Relaxed structures: Fm-3m TaN(100) on P4/nmm BiOCl(001)

8 cells of TaN(100) on 5 of BiOCl(001), with [010] along [120]; the film is strained by −0.8% and −0.8% in the plane and +0.7% along its normal. The learned potential PET-MAD placed the film on the substrate, for up to three pairs of terminations. DFT then relaxed up to 6 Å on each side of the interface, with the rest of the substrate held and the rest of the film rigid, and the same atoms of each slab alone.

The interface (30 Bi, 30 Cl, 48 N, 30 O and 48 Ta atoms), relaxed in r2SCAN+rVV10:
186
Lattice="3.8929 7.7858 0 -7.7858 3.8929 0 0 0 48" pbc="T T F"
Cl -5.84 3.897 6.954
Cl -1.947 3.897 6.954
Cl 1.946 3.897 6.954
Cl -1.947 7.79 6.954
Cl 1.946 7.79 6.954
Bi -0.005 1.946 8.329
Bi -3.898 5.839 8.329
Bi -0.005 5.839 8.329
Bi -3.898 9.732 8.329
Bi -0.005 9.732 8.329
O -0.001 0.004 9.584
O -1.948 1.949 9.582
O -3.894 3.897 9.584
O -0.001 3.897 9.584
O -5.841 5.842 9.582
O -1.948 5.842 9.582
O 1.945 5.842 9.582
O -3.894 7.79 9.584
O -0.001 7.79 9.584
O -1.948 9.735 9.582
Bi -5.841 3.898 10.832
Bi -1.949 3.898 10.832
Bi 1.944 3.898 10.832
Bi -1.949 7.79 10.832
Bi 1.944 7.79 10.832
Cl -3.893 1.946 12.172
Cl 0 1.947 12.172
Cl -3.893 5.839 12.172
Cl 0 5.839 12.172
Cl -3.893 9.732 12.172
Cl -5.839 3.893 14.347
Cl -1.947 3.893 14.347
Cl 1.947 3.893 14.347
Cl -1.947 7.786 14.347
Cl 1.947 7.786 14.347
Bi -3.893 1.946 15.677
Bi 0 1.947 15.677
Bi -3.893 5.839 15.677
Bi 0 5.839 15.677
Bi -3.893 9.732 15.677
O 0 0 16.935
O -1.947 1.946 16.935
O -3.893 3.893 16.935
O 0 3.893 16.935
O -5.839 5.839 16.935
O -1.947 5.839 16.935
O 1.947 5.839 16.935
O -3.893 7.786 16.935
O 0 7.786 16.935
O -1.946 9.732 16.935
Bi -5.839 3.893 18.193
Bi -1.947 3.893 18.193
Bi 1.947 3.893 18.193
Bi -1.947 7.786 18.193
Bi 1.947 7.786 18.193
Cl -3.893 1.946 19.523
Cl 0 1.947 19.523
Cl -3.893 5.839 19.523
Cl 0 5.839 19.523
Cl -3.893 9.732 19.523
Cl -5.839 3.893 21.698
Cl -1.947 3.893 21.698
Cl 1.947 3.893 21.698
Cl -1.947 7.786 21.698
Cl 1.947 7.786 21.698
Bi -3.881 1.946 23.006
Bi 0.005 1.959 23.005
Bi -3.893 5.835 23.002
Bi -0.006 5.842 23.006
Bi -3.892 9.733 22.998
O -1.916 1.944 24.272
O -7.774 3.908 24.26
O -3.899 3.873 24.268
O 0.007 3.922 24.272
O -5.84 5.844 24.299
O -1.974 5.848 24.267
O 1.936 5.847 24.262
O -3.898 7.771 24.259
O 0.007 7.782 24.299
O -1.929 9.723 24.258
Bi -5.837 3.875 25.469
Bi -1.947 3.896 25.504
Bi 1.95 3.914 25.475
Bi -1.961 7.786 25.473
Bi 1.969 7.788 25.475
Cl -3.86 9.72 26.767
Cl -3.618 1.903 27.009
Cl 0.021 2.233 27.003
Cl -3.955 5.585 27.024
Cl -0.265 5.875 27.025
N -1.996 3.908 29.397
N -1.021 0.922 29.472
N -4.91 2.95 29.498
N 1.003 4.817 29.508
N -5.901 5.854 29.529
N -2.889 6.84 29.529
N -0.075 7.806 29.543
N -3.97 9.757 29.629
Ta -0.093 2.85 29.736
Ta -3.918 4.956 29.75
Ta -0.904 5.789 29.741
Ta -2.993 1.97 29.755
Ta 1.892 6.847 29.848
Ta -6.808 3.88 29.861
Ta -4.882 7.776 29.865
Ta -2.022 8.777 29.86
Ta -1.105 1.04 31.725
Ta -4.991 2.958 31.746
Ta -1.919 3.862 31.667
Ta 0.814 4.924 31.735
Ta -5.804 5.798 31.754
Ta -3.067 6.836 31.755
Ta 0.045 7.732 31.757
Ta -3.84 9.686 31.823
N -3.035 1.991 31.972
N 0.029 2.902 31.961
N -6.944 3.938 31.998
N -3.864 4.813 31.973
N -1.116 5.886 31.966
N 1.997 6.778 31.987
N -5.014 7.835 31.989
N -1.9 8.697 31.989
N -1.919 3.877 33.926
N -1.047 1.002 33.967
N -4.942 2.941 33.987
N 0.893 4.898 33.973
N -5.811 5.817 33.976
N -2.999 6.835 33.992
N 0.04 7.762 33.975
N -3.848 9.706 34.015
Ta -2.984 1.991 34.249
Ta -4.955 7.82 34.247
Ta 0.032 2.901 34.261
Ta -6.9 3.94 34.255
Ta -3.846 4.823 34.261
Ta -1.059 5.87 34.251
Ta 1.989 6.781 34.267
Ta -1.889 8.722 34.268
Ta -1.117 0.96 36.223
Ta -5.01 2.906 36.223
Ta -2.091 3.88 36.223
Ta 0.829 4.853 36.223
Ta -5.983 5.826 36.223
Ta -3.064 6.799 36.223
Ta -0.144 7.772 36.223
Ta -4.037 9.719 36.223
N -3.07 1.932 36.453
N -0.151 2.905 36.453
N -6.963 3.878 36.453
N -4.043 4.852 36.453
N -1.124 5.825 36.453
N 1.796 6.798 36.453
N -5.017 7.771 36.453
N -2.097 8.745 36.453
N -1.074 0.975 38.453
N -4.967 2.921 38.453
N -2.047 3.895 38.453
N 0.873 4.868 38.453
N -5.94 5.841 38.453
N -3.02 6.814 38.453
N -0.101 7.787 38.453
N -3.993 9.734 38.453
Ta -3.019 1.946 38.712
Ta -0.099 2.919 38.712
Ta -6.912 3.892 38.712
Ta -3.992 4.865 38.712
Ta -1.073 5.839 38.712
Ta 1.847 6.812 38.712
Ta -4.965 7.785 38.712
Ta -2.046 8.758 38.712
Ta -1.095 0.952 40.641
Ta -4.988 2.899 40.641
Ta -2.069 3.872 40.641
Ta 0.851 4.845 40.641
Ta -5.962 5.818 40.641
Ta -3.042 6.792 40.641
Ta -0.122 7.765 40.641
Ta -4.015 9.711 40.641
N -3.041 1.927 41.009
N -0.122 2.9 41.009
N -6.934 3.873 41.009
N -4.015 4.847 41.009
N -1.095 5.82 41.009
N 1.825 6.793 41.009
N -4.988 7.766 41.009
N -2.068 8.74 41.009

The strained slab of Fm-3m TaN(100) alone (48 N and 48 Ta atoms), relaxed in r2SCAN+rVV10:
96
Lattice="3.8929 7.7858 0 -7.7858 3.8929 0 0 0 25.6" pbc="T T F"
N -0.942 1.032 7.015
N -4.835 2.978 7.015
N -1.919 3.953 7.013
N 1.005 4.925 7.015
N -5.812 5.899 7.013
N -2.888 6.871 7.015
N 0.027 7.846 7.013
N -3.866 9.792 7.013
Ta -2.883 2.002 7.425
Ta 0.025 2.982 7.419
Ta -6.776 3.949 7.425
Ta -3.868 4.929 7.419
Ta -0.937 5.895 7.425
Ta 1.971 6.875 7.419
Ta -4.83 7.842 7.425
Ta -1.922 8.822 7.419
Ta -1.022 1.067 9.327
Ta -4.915 3.013 9.327
Ta -1.86 3.918 9.328
Ta 0.924 4.959 9.327
Ta -5.752 5.864 9.328
Ta -2.969 6.906 9.327
Ta 0.087 7.811 9.328
Ta -3.806 9.757 9.328
N -2.965 2.039 9.562
N 0.087 2.946 9.556
N -6.858 3.985 9.562
N -3.806 4.893 9.556
N -1.018 5.932 9.562
N 2.033 6.839 9.556
N -4.911 7.878 9.562
N -1.86 8.786 9.556
N -1.853 3.93 11.544
N -5.746 5.876 11.544
N 0.093 7.823 11.544
N -3.8 9.769 11.544
N -0.983 1.057 11.552
N -4.876 3.003 11.552
N 0.963 4.95 11.552
N -2.929 6.896 11.552
Ta -2.934 2.039 11.838
Ta 0.104 2.948 11.846
Ta -6.827 3.986 11.838
Ta -3.789 4.894 11.846
Ta -0.987 5.932 11.838
Ta 2.05 6.841 11.846
Ta -4.88 7.878 11.838
Ta -1.843 8.787 11.846
Ta -1.028 1.023 13.801
Ta -4.921 2.97 13.801
Ta -2.002 3.943 13.801
Ta 0.918 4.916 13.801
Ta -5.894 5.889 13.801
Ta -2.975 6.863 13.801
Ta -0.055 7.836 13.801
Ta -3.948 9.782 13.801
N -2.981 1.995 14.03
N -0.061 2.969 14.03
N -6.874 3.942 14.03
N -3.954 4.915 14.03
N -1.035 5.888 14.03
N 1.885 6.861 14.03
N -4.928 7.835 14.03
N -2.008 8.808 14.03
N -0.985 1.038 16.03
N -4.878 2.985 16.03
N -1.958 3.958 16.03
N 0.962 4.931 16.03
N -5.851 5.904 16.03
N -2.931 6.878 16.03
N -0.011 7.851 16.03
N -3.904 9.797 16.03
Ta -2.93 2.009 16.289
Ta -0.01 2.982 16.289
Ta -6.823 3.956 16.289
Ta -3.903 4.929 16.289
Ta -0.984 5.902 16.289
Ta 1.936 6.875 16.289
Ta -4.877 7.848 16.289
Ta -1.957 8.822 16.289
Ta -1.006 1.016 18.219
Ta -4.899 2.962 18.219
Ta -1.98 3.935 18.219
Ta 0.94 4.909 18.219
Ta -5.873 5.882 18.219
Ta -2.953 6.855 18.219
Ta -0.033 7.828 18.219
Ta -3.926 9.775 18.219
N -2.952 1.99 18.587
N -0.033 2.964 18.587
N -6.845 3.937 18.587
N -3.926 4.91 18.587
N -1.006 5.883 18.587
N 1.914 6.856 18.587
N -4.899 7.83 18.587
N -1.979 8.803 18.587
